Relaxed structures: amorphous Si84Ba6B5Y5 oxynitride with 22% N

A learned potential made each cell by melting and quenching, and DFT then relaxed it at 0 K.

A cell of the glass, with its volume free (B2Ba2N14O49Si31Y2), relaxed in r2SCAN+rVV10:
100
Lattice="11.1922 0 0 0 11.1922 0 0 0 11.1922" pbc="T T T"
Si 3.042 0.161 0.149
O 5.984 8.837 0.088
N 9.394 0.836 0.164
Si 8.419 6.606 0.176
Si 10.281 4.44 0.314
O 5.476 4.649 0.399
O 0.669 4.493 0.699
Si 6.285 3.251 0.78
O 8.54 8.047 0.925
N 4.384 6.927 0.982
O 4.344 10.924 1.094
Si 3.422 2.815 1.18
O 7.418 10.613 1.194
N 1.746 11.084 1.213
Si 5.171 8.262 1.341
N 3.087 4.449 1.381
O 7.676 5.775 1.385
Si 8.904 0.043 1.562
O 4.988 2.517 1.575
Si 4.525 5.383 1.592
O 9.658 4.133 1.854
N 10.036 9.912 1.876
Si 1.551 4.889 1.976
Si 0.507 10.224 2.086
O 7.127 3.425 2.212
Si 9.414 8.353 2.243
Si 8.231 4.613 2.4
O 1.633 6.467 2.351
B 0.778 7.513 2.437
O 1.244 8.805 2.448
O 2.717 2.138 2.514
O 10.622 7.287 2.454
Si 2.11 0.664 2.749
Si 4.712 10.727 2.687
N 5.096 9.037 2.846
N 8.819 0.884 3.065
O 5.054 5.081 3.075
O 5.876 0.55 3.156
N 0.556 0.332 3.294
O 1.136 4.074 3.335
O 3.352 11.094 3.524
O 8.502 8.093 3.59
Si 7.297 0.877 3.949
Si 10.325 0.889 4.032
Y 5.164 3.129 3.955
N 8.271 5.234 3.996
Si 7.848 6.858 4.427
Si 5.019 8.157 4.364
O 6.277 7.141 4.504
O 6.93 2.253 4.685
O 3.646 7.364 4.7
N 10.537 2.426 4.82
Si 0.471 3.761 4.764
O 7.42 10.798 4.979
O 10.779 5.079 5.185
O 10.065 10.922 5.18
Si 9.189 5.068 5.467
O 5.213 9.24 5.554
O 1.603 3.52 5.92
O 4.228 3.098 5.99
O 8.538 6.563 5.964
Si 8.671 10.88 6.015
Si 2.916 7.002 6.143
N 1.338 7.417 6.21
Si 9.738 2.351 6.374
O 8.535 1.274 6.489
O 9.013 3.837 6.551
O 3.274 5.463 6.551
Si 3.006 3.877 6.685
B 0.343 7.479 7.048
Si 5.008 8.875 7.124
O 8.589 9.86 7.19
O 10.88 1.725 7.333
O 3.828 7.761 7.306
O 4.361 10.242 7.703
O 1.662 10.962 7.689
O 10.534 7.538 7.834
O 6.259 8.268 7.906
Ba 6.273 1.576 8.114
Y 8.444 8.043 8.246
Si 0.448 0.706 8.312
O 3.613 1.299 8.448
O 2.891 3.665 8.387
Si 3.124 10.939 8.418
O 8.651 1.272 9.094
O 10.697 10.833 9.107
O 1.176 1.741 9.322
Si 2.674 2.324 9.323
Ba 5.101 6.43 9.55
O 6.028 11.097 9.94
Si 9.307 11.182 9.868
O 7.648 6.779 9.97
O 8.332 9.831 10.005
O 2.958 10.477 9.979
N 9.808 3.467 10.306
Si 8.697 2.297 10.489
N 7.061 2.631 10.698
Si 6.878 10.191 10.878
N 3.141 1.928 10.953
O 9.906 6.023 11.184

A cell of the glass, with its volume free (B2Ba2N14O49Si31Y2), relaxed in r2SCAN+rVV10:
100
Lattice="11.507 0 0 0 11.507 0 0 0 11.507" pbc="T T T"
O 0.396 3.238 0.235
O 8.858 8.155 0.155
O 0.803 8.385 0.512
N 7.733 10.576 0.536
N 2.005 0.695 0.667
O 1.712 5.621 0.671
Si 6.124 9.929 0.778
Y 7.393 6.882 0.901
Si 2.923 2.079 1.015
O 4.477 1.698 1.272
N 9.635 3.631 1.426
O 10.9 6.347 1.449
Si 0.962 6.94 1.4
O 6.196 8.474 1.442
Y 0.23 10.86 1.46
O 8.371 1.553 1.561
Si 11.167 2.859 1.631
B 8.436 2.915 1.69
O 5.309 11.006 1.692
Si 8.379 11.439 1.855
B 4.98 0.757 2.095
O 11.246 1.395 2.224
O 7.343 3.619 2.232
Si 10.316 5.064 2.225
O 2.363 2.802 2.337
O 9.762 10.827 2.428
N 1.672 7.429 2.771
N 0.077 4.082 2.854
O 8.93 5.664 2.897
O 6.463 5.927 3.177
Si 7.621 4.78 3.335
O 7.501 11.369 3.25
O 5.177 1.104 3.432
Si 1.649 3.718 3.423
O 2.586 4.954 3.812
Si 2.554 6.619 3.864
O 4.172 7.028 3.894
Si 6.403 0.48 4.256
Si 5.693 6.887 4.3
O 6.522 8.276 4.443
Ba 9.845 0.85 4.495
O 1.554 2.65 4.656
O 7.879 4.149 4.783
O 7.245 1.599 5.1
O 9.669 7.564 5.218
O 5.99 10.775 5.247
N 1.979 6.766 5.477
Si 6.873 9.443 5.515
O 11.016 10.167 5.515
O 8.448 9.887 5.566
O 5.973 6.094 5.716
Si 9.831 8.991 5.831
O 10.766 2.846 5.946
Si 7.347 3.026 5.909
Si 0.91 2.563 6.106
O 5.818 3.47 6.196
O 3.761 4.939 6.555
Si 2.224 5.444 6.592
N 0.996 0.906 6.714
Si 5.329 4.923 6.677
Si 2.316 7.916 6.708
O 3.922 8.266 6.666
Si 0.562 10.685 6.711
O 1.587 9.4 6.811
N 1.393 3.97 7.019
O 6.486 8.848 6.982
N 8.349 3.081 7.197
Ba 8.549 6.352 7.17
Si 9.947 3.215 7.374
O 10.002 8.714 7.456
Si 5.054 8.68 7.746
O 10.488 4.753 7.909
N 2.046 6.625 7.852
O 5.986 5.243 8.133
N 11.144 10.962 8.167
Si 0.339 1.004 8.387
O 4.542 10.035 8.435
N 11.073 2.52 8.531
Si 0.426 4.075 8.472
Si 10.415 9.558 8.81
O 5.278 7.587 8.891
Si 2.425 6.113 9.4
O 1.445 1.057 9.529
Si 5.421 6.065 9.462
O 0.083 8.679 9.525
O 8.985 9.688 9.562
N 1.304 4.808 9.721
O 3.911 5.507 9.684
Si 4.133 10.346 9.966
O 3.924 0.445 10.149
O 2.36 7.446 10.28
N 2.418 10.043 10.348
Si 1.384 8.698 10.512
Si 2.344 0.263 10.608
O 6.438 6.021 10.677
O 5.304 9.756 10.887
Si 9.018 9.695 11.223
Si 1.597 4.242 11.318
O 2.916 3.292 11.404
O 10.436 10.494 11.4

A cell of the glass, with its volume free (B2Ba2N14O49Si31Y2), relaxed in r2SCAN+rVV10:
100
Lattice="11.1964 0 0 0 11.1964 0 0 0 11.1964" pbc="T T T"
Si 10.916 2.452 0.066
O 7.391 4.512 0.061
N 1.955 10.049 0.134
Si 3.771 10.19 0.087
N 10.848 0.689 0.191
N 9.506 3.394 0.39
O 6.881 10.46 0.381
O 4.092 0.501 0.495
Si 7.334 0.668 0.935
O 9.244 6.29 0.945
N 1.126 7.728 0.936
Si 4.732 1.881 1.046
O 0.937 2.9 1.02
Si 2.372 3.653 1.1
Si 8.693 4.791 1.085
O 3.794 9.098 1.377
Si 2.161 8.915 1.549
O 9.968 9.605 1.489
Si 10.122 11.178 1.619
O 8.686 0.701 1.817
O 3.519 2.666 1.774
N 6.152 1.476 1.922
O 2.292 4.957 1.968
Y 10.415 7.653 2.166
O 6.669 6.682 2.549
O 8.11 4.661 2.633
O 10.997 0.412 2.945
O 1.722 9.147 3.074
B 7.209 5.506 3.194
Si 6.265 1.152 3.593
O 0.114 6.382 3.74
O 4.141 6.805 3.819
Y 2.255 5.752 3.871
Si 5.704 6.916 3.943
O 5.884 10.799 3.975
O 7.73 1.37 4.294
O 5.23 2.166 4.253
Si 0.091 0.537 4.511
N 6.565 5.493 4.48
N 10.061 8.513 4.615
O 6.151 8.263 4.726
Si 1.911 9.298 4.665
O 0.684 1.963 4.882
Si 11.045 7.243 5.093
O 3.384 9.784 5.089
O 0.99 10.54 5.114
B 4.517 2.734 5.247
Si 6.303 9.787 5.184
O 9.898 0.153 5.388
O 3.242 2.312 5.416
O 1.64 4.389 5.372
N 1.564 7.786 5.432
Si 8.25 0.656 5.661
Si 9.479 9.569 5.746
N 7.871 10.149 5.691
Si 1.747 2.862 5.761
O 5.092 3.713 6.011
Si 6.409 4.705 5.965
O 10.501 6.322 6.319
O 7.78 4.033 6.441
O 5.402 10.183 6.53
Si 3.773 10.094 6.639
Si 2.353 7.449 6.947
N 7.924 1.392 7.076
O 5.984 5.829 7.068
O 3.352 6.145 7.07
O 3.144 0.254 7.233
O 10.056 3.009 7.241
O 10.04 9.351 7.263
N 1.469 2.509 7.437
Si 8.444 2.921 7.423
N 3.287 8.748 7.538
Si 10.968 6.318 7.872
O 1.117 7.192 7.932
Si 4.673 5.854 8.002
Si 2.406 1.308 8.229
Si 0.127 3.267 8.202
O 0.15 4.871 8.43
O 9.946 7.159 8.807
Si 9.856 8.82 8.831
O 4.572 4.498 8.875
Ba 6.706 11.073 8.907
O 3.639 2.028 8.999
O 8.131 3.366 8.974
O 4.897 7.114 9.028
Si 3.854 8.395 9.135
O 1.48 0.473 9.268
O 8.436 9.229 9.4
O 11.19 2.65 9.678
N 0.042 9.349 9.792
Si 4.026 3.349 9.858
O 2.55 7.762 9.893
N 4.552 9.659 9.925
Si 0.667 10.877 10.422
Si 8.092 3.182 10.567
Si 1.26 8.426 10.597
O 2.788 3.911 10.726
O 7.563 1.658 10.807
O 5.131 2.788 10.921
Ba 6.985 7.964 11.177

A cell of the glass, with its volume free (BBa3N13O48Si30Y2), relaxed in r2SCAN+rVV10:
97
Lattice="11.0119 0 0 0 11.0119 0 0 0 11.0119" pbc="T T T"
O 6.552 0.218 0.134
N 0.165 9.159 0.381
O 2.348 1.78 0.536
Si 2.85 6.4 0.509
Si 5.191 10.587 0.767
Si 0.805 1.474 1.027
Si 1.625 8.552 0.996
Si 9.572 9 1.082
Si 7.614 3.338 1.204
N 7.619 5.145 1.201
O 9.215 7.403 1.188
O 5.419 9.08 1.204
N 4.115 5.589 1.289
O 0.265 2.933 1.412
Y 5.738 7.029 1.546
N 1.661 6.924 1.694
Y 3.95 3.45 1.834
O 4.762 0.674 1.909
O 6.258 2.758 1.99
Si 8.918 6.019 1.983
O 8.791 2.79 2.159
O 0.735 0.565 2.334
O 10.171 5.05 2.251
N 2.023 9.284 2.517
O 9.172 9.693 2.487
Si 10.242 3.431 2.573
O 7.127 0.323 2.93
Si 5.89 1.344 2.914
Si 2.125 7.712 3.164
O 8.42 6.446 3.47
Si 1.425 10.596 3.468
O 2.744 3.011 3.579
O 3.639 7.366 3.617
Si 8.029 10.13 3.597
O 7.111 8.732 3.667
O 5.922 6.521 3.995
O 2.685 0.421 4.122
O 10.59 3.113 4.084
N 5.099 1.933 4.241
Si 7.346 7.282 4.321
Si 3.428 1.811 4.469
O 1.201 7.459 4.503
N 0.375 10.086 4.646
Si 4.479 6.713 4.836
O 8.457 10.56 5.032
Ba 1.365 4.771 5.062
O 4.008 5.296 5.335
Si 0.399 8.64 5.405
O 10.014 7.9 5.826
Ba 9.91 1.233 5.906
O 7.609 7.086 5.879
O 4.627 7.824 6.026
O 3.175 2.125 6.123
Ba 5.805 3.647 6.182
Si 8.987 7.107 6.765
O 9.472 5.561 6.947
O 1.125 8.693 6.909
O 1.54 0.238 7.025
Si 2.195 1.676 7.347
O 0.877 2.622 7.391
Si 4.615 7.681 7.649
N 8.248 3.178 7.689
N 1.502 4.949 7.656
Si 1.074 9.958 7.885
B 0.688 3.9 8.016
O 3.485 6.673 8.125
O 6.075 7.164 8.097
Si 9.181 4.476 8.168
O 8.607 7.785 8.192
O 3.899 4.132 8.489
O 4.289 9.037 8.476
O 5.919 2.5 8.637
Si 2.739 5.344 8.628
O 10.65 10.253 8.627
O 2.878 1.583 8.818
O 10.587 3.974 8.801
Si 7.575 2.408 9.028
O 7.972 0.816 9.082
Si 7.216 7.8 9.063
O 1.968 9.849 9.204
O 8.491 5.413 9.31
O 6.873 9.36 9.327
Si 5.031 3.57 9.479
Si 3.385 9.337 9.795
O 5.796 4.885 9.992
Si 7.59 10.602 10.083
O 2.386 5.497 10.23
Si 3.363 1.332 10.336
Si 10.575 10.345 10.274
Si 7.37 5.17 10.447
N 7.67 3.239 10.544
O 7.052 6.967 10.486
N 3.956 10.77 10.584
O 0.099 0.813 10.729
O 4.392 2.624 10.671
N 8.984 9.985 10.802
N 2.942 8.12 10.916

A cell of the glass, with its volume free (B2Ba2N14O49Si31Y2), relaxed in r2SCAN+rVV10:
100
Lattice="11.3077 0 0 0 11.3077 0 0 0 11.3077" pbc="T T T"
B 4.982 8.713 0.03
N 6.428 3.959 0.266
Ba 11.171 0.476 0.478
Si 7.744 2.806 0.634
Si 7.456 7.768 0.737
O 3.32 3.449 0.906
Si 3.097 5.08 0.867
O 4.54 5.789 1.105
O 6.967 1.436 1.186
N 4.662 9.435 1.269
Si 2.885 9.533 1.348
O 7.077 6.349 1.419
Si 6.005 5.133 1.483
Si 0.367 5.898 1.509
O 10.825 4.585 1.786
O 8.402 3.533 1.936
O 1.965 5.692 1.851
O 7.308 8.775 2.065
O 4.49 1.297 2.168
O 11.153 7.168 2.341
Si 6.081 1.096 2.452
Si 9.888 3.53 2.574
Si 5.834 9.39 2.587
O 10.487 9.527 2.645
N 10.563 2.012 2.686
N 2.07 9.134 2.675
O 1.96 1.69 2.94
Si 0.505 8.639 2.885
N 5.925 4.727 3.177
N 6.315 10.895 3.255
Si 3.478 1.541 3.423
Y 9.015 8.134 3.616
O 5.18 8.315 3.58
Si 0.51 1.695 3.712
N 6.526 1.947 3.943
O 9.688 4.265 4.07
O 4.041 2.878 4.223
Si 5.616 3.373 4.196
O 0.35 0.195 4.359
O 3.564 0.217 4.364
O 7.856 6.38 4.453
O 0.424 8.092 4.478
Si 6.446 5.689 4.562
Si 6.657 0.423 4.737
O 2.993 7.295 4.734
O 1.169 5.534 4.861
O 7.538 9.11 4.901
N 0.56 2.858 5.008
Si 4.435 7.942 4.957
Si 1.468 7.104 5.207
Si 10.286 3.48 5.315
O 9.927 9.638 5.441
O 6.034 4.287 5.549
O 5.379 6.656 5.458
O 8.076 0.203 5.717
Si 11.152 10.722 5.658
Si 1.325 4.195 5.759
O 4.252 9.323 5.794
Si 4.121 10.945 5.77
O 9.096 2.607 5.946
O 5.63 0.21 5.955
Si 8.39 9.744 6.071
O 1.098 10.158 6.459
O 10.964 4.416 6.593
O 10.434 0.465 6.671
Si 9.039 1.207 6.726
O 2.571 4.162 6.715
O 1.249 7.378 6.785
O 3.23 0.266 6.947
Y 4.482 5.102 7.313
O 3.69 6.983 7.527
O 8.224 9.393 7.573
Si 2.016 10.762 7.675
Si 2.344 7.76 7.93
O 8.533 1.361 8.209
O 0.263 2.57 8.318
Si 10.869 4.003 8.254
N 2.628 9.408 8.406
O 1.183 0.448 8.616
O 9.292 3.896 8.573
O 0.323 5.232 8.9
Ba 7.821 7.314 8.924
B 1.164 1.772 9.066
O 6.836 3.013 9.076
O 5.793 5.346 9.084
Si 8.405 2.63 9.26
N 1.724 7.463 9.497
O 4.34 3.262 9.727
Si 5.824 3.955 9.937
Si 2.53 8.91 10.05
Si 1.215 5.975 10.052
N 1.787 2.158 10.234
O 4.062 8.385 10.418
Si 2.906 3.287 10.585
N 2.506 5.009 10.554
N 8.861 2.328 10.809
O 6.255 8.269 11.052
O 8.775 7.783 11.218
O 0.189 6.25 11.264
N 2.047 9.916 11.28

A cell of the glass, with its volume free (B2Ba2N13O47Si30Y), relaxed in r2SCAN+rVV10:
95
Lattice="11.103 0 0 0 11.103 0 0 0 11.103" pbc="T T T"
Si 4.941 4.672 0.216
N 0.084 8.928 0.643
N 10.55 6.034 0.739
O 2.294 10.532 0.734
O 7.456 7.758 0.946
O 5.657 5.898 1.009
O 2.057 6.948 1.048
Si 0.478 7.441 1.107
O 4.541 3.598 1.383
Y 4.132 9.933 1.527
O 7.123 3.35 1.584
Si 6.319 7.074 1.906
O 1.263 4.538 2.25
Si 10.961 5.468 2.306
Si 5.705 3.143 2.426
Ba 9.013 9.296 2.474
O 0.333 1.985 2.642
N 5.341 8.187 2.748
O 9.409 0.699 2.756
N 0.123 7.101 2.806
N 5.686 1.621 3.049
O 7.325 6.298 2.988
B 10.586 1.061 3.237
Si 0.623 3.437 3.252
O 10.262 4.315 3.313
O 5.83 4.255 3.678
O 2.265 8.709 3.689
O 3.883 10.9 3.789
Si 0.856 7.92 4.069
Si 6.604 5.568 4.253
Si 4.815 1.118 4.36
Ba 8.095 2.299 4.404
Si 5.522 8.277 4.452
O 10.926 0.725 4.563
O 10.972 9.18 4.565
O 6.822 9.384 4.622
O 1.41 3.355 4.661
Si 3.073 9.752 4.695
O 3.701 2.195 4.92
O 5.843 6.765 5.032
Si 2.91 3.543 5.233
O 0.914 6.822 5.238
O 7.703 4.946 5.301
Si 0.329 10.541 5.384
N 4.285 8.941 5.524
O 1.921 10.51 5.52
N 5.933 0.824 5.684
O 3.427 4.817 5.875
Si 6.805 10.439 5.882
O 8.345 10.973 6.155
Si 0.847 6.785 6.844
Si 7.951 5.407 6.857
O 10.812 10.61 6.863
O 8.128 6.997 7.022
O 6.226 9.581 7.12
O 9.398 4.732 7.221
O 1.931 7.927 7.235
Si 4.553 9.648 7.164
O 0.668 5.217 7.266
N 3.946 0.085 7.353
Si 5.192 1.134 7.388
Si 9.311 10.631 7.43
O 10.613 7.402 7.526
O 5.076 2.773 7.699
O 6.592 5.054 7.677
B 10.574 4.977 7.931
Si 9.146 7.636 8.117
O 8.908 9.218 8.056
O 7.636 2.904 8.264
O 6.395 0.728 8.492
Si 6.188 3.701 8.466
N 4.076 8.725 8.54
Si 2.398 8.43 8.708
N 9.131 0.582 8.756
Si 7.715 1.471 9.026
O 10.56 5.044 9.282
O 1.536 9.589 9.438
O 2.131 7.069 9.569
O 6.496 8.223 9.671
N 8.92 7.136 9.753
Si 5.034 8.87 9.95
N 6.019 3.915 10.192
Si 9.534 10.87 10.221
Si 9.634 5.699 10.455
O 11.022 0.161 10.627
O 7.85 1.903 10.608
O 3.619 5.283 10.648
Si 7.864 8.316 10.551
O 5.191 10.19 10.843
O 8.593 4.523 10.883
Si 3.004 6.756 10.876
N 8.521 9.821 10.886
O 4.151 7.929 11.048
Si 1.041 10.048 10.966
Si 7.447 3.424 11.096
